Orthorhombic MgLi4P2 from first principles

This crystal was derived from CaAg4P2 (Cmmm; itself a constructed crystal) by replacing Ag by Li, then replacing Ca by Mg.

Method
Structure relaxed by r2SCAN+D3(BJ) in the program VASP. Also run on that structure: RPA@r2SCAN (VASP). Relaxed separately: rev-vdW-DF2 (Quantum ESPRESSO).

Computing times, on virtual CPUs of a shared Intel Xeon server
Method | k-points | One run
r2SCAN+D3(BJ) (VASP) | 10×10×10 | not given
r2SCAN+D3(BJ) (GPAW) | 10×10×10 | 6.6 min on 8 CPUs
rev-vdW-DF2 (Quantum ESPRESSO) | 10×10×10 | not given
RPA@r2SCAN (VASP) | n/a | not given
One run is the wall time to compute the 7-atom cell from scratch, at fixed geometry with those k-points, plus any analysis of its bands, orbitals and charges, which differs between methods. The RPA's time for a cell covers about twenty starts of its program, on the primitive cell and several k-meshes, which count as one run.

A machine-learned potential finds that this structure, once disturbed, distorts and gains at least 16 meV per atom. The formation energy's elemental references include orthorhombic P. The RPA's numerical error is about 5 meV per atom in a crystal with a clear gap and 15 in one without, or at times three times that, so it doesn't resolve smaller differences. The density of states is a broadened average over interpolated bands, and can be 20% or more from the value at the Fermi level itself.

Structure
data_MgLi4P2
_symmetry_space_group_name_H-M 'Cmmm'
_symmetry_Int_Tables_number 65
_cell_length_a 3.827
_cell_length_b 15.086
_cell_length_c 3.845
_cell_angle_alpha 90
_cell_angle_beta 90
_cell_angle_gamma 90
loop_
_atom_site_label
_atom_site_fract_x
_atom_site_fract_y
_atom_site_fract_z
P1 0 0.4261 0.5
Mg1 0 0 0
Li1 0 0.334 0
Li2 0 0.1677 0.5

Properties
Property | r2SCAN+D3(BJ) | rev-vdW-DF2 | RPA@r2SCAN
Formation energy (eV/atom) | −0.417 | −0.360 | −0.370
Volume per atom (Å³) | 15.86 | 16.63 | n/a
Density of states at E_F (states/eV per atom) | 0.20 | 0.25 | n/a

It has no band gap in r2SCAN+D3(BJ).